Relaxed surfaces of LaO (Fm-3m)

Miller indices refer to the conventional cell with roughly a = 5.1 Å. A slab's termination, or an adsorbate's site, needn't be the most stable one. Unless it was free, the lattice is the bulk crystal's, which may come from another functional.

A (311) slab (20 La and 20 O atoms), relaxed in r2SCAN:
40
Lattice="3.6406 0 0 0 12.0747 0 0 0 31.1638" pbc="T T F"
O 0 1.491 8.244
La 1.82 2.838 8.513
La 0 8.84 8.71
O 1.82 10.458 9.421
O 0 4.252 9.512
La 0 0.001 10.077
La 1.82 6.006 10.197
O 1.82 1.709 10.731
O 0 7.677 10.846
La 1.82 9.288 11.696
La 0 3.28 11.78
O 0 10.986 12.403
O 1.82 4.944 12.522
La 1.82 0.558 13.243
La 0 6.601 13.196
O 0 2.211 14.082
O 1.82 8.199 14.109
La 0 9.915 14.738
La 1.82 3.847 14.836
O 0 5.526 15.549
O 1.82 11.489 15.615
La 0 1.093 16.328
La 1.82 7.099 16.426
O 1.82 2.729 17.082
O 0 8.816 17.055
La 0 4.381 17.921
La 1.82 10.413 17.968
O 0 12.071 18.641
O 1.82 6.028 18.76
La 1.82 1.659 19.384
La 0 7.726 19.467
O 1.82 9.338 20.318
O 0 3.231 20.433
La 0 11.008 20.967
La 1.82 4.939 21.087
O 1.82 0.687 21.651
O 0 6.556 21.742
La 1.82 8.174 22.454
La 0 2.102 22.65
O 1.82 3.449 22.919

A (211) slab (15 La and 15 O atoms), relaxed in r2SCAN with the first 16 atoms held:
30
Lattice="3.6406 0 0 0 8.9177 0 0 0 31.4045" pbc="T T F"
La 0 2.973 12.024
O 0 7.431 12.024
La 1.82 0 13.075
O 1.82 4.459 13.075
O 0 1.486 14.126
La 0 5.945 14.126
La 1.82 2.973 15.177
O 1.82 7.431 15.177
La 0 0 16.228
O 0 4.459 16.228
O 1.82 1.486 17.279
La 1.82 5.945 17.279
La 0 2.973 18.33
O 0 7.431 18.33
La 1.82 0 19.381
O 1.82 4.459 19.381
O 0 1.827 8.222
La 1.82 3.076 8.819
O 1.82 7.552 9.352
La 0 8.894 9.684
O 0 4.395 9.933
O 1.82 1.545 10.75
La 1.82 5.905 10.991
O 0 1.471 20.446
La 0 5.956 20.413
La 1.82 2.971 21.44
O 1.82 7.4 21.438
O 0 4.406 22.427
La 0 8.76 22.6
La 1.82 5.821 23.427

A (111) slab (5 La and 5 O atoms), relaxed in r2SCAN with the first 4 atoms held:
10
Lattice="3.6406 0 0 -1.8203 3.1529 0 0 0 29.0166" pbc="T T F"
La 0 2.102 12.279
O 0 0 13.765
La 1.82 1.051 15.251
O 0 2.102 16.738
O 0 2.102 8.268
La 0 0 9.093
O 1.82 1.051 10.75
La 0 0 18.255
O 1.82 1.051 19.648
La 0 2.102 21.161
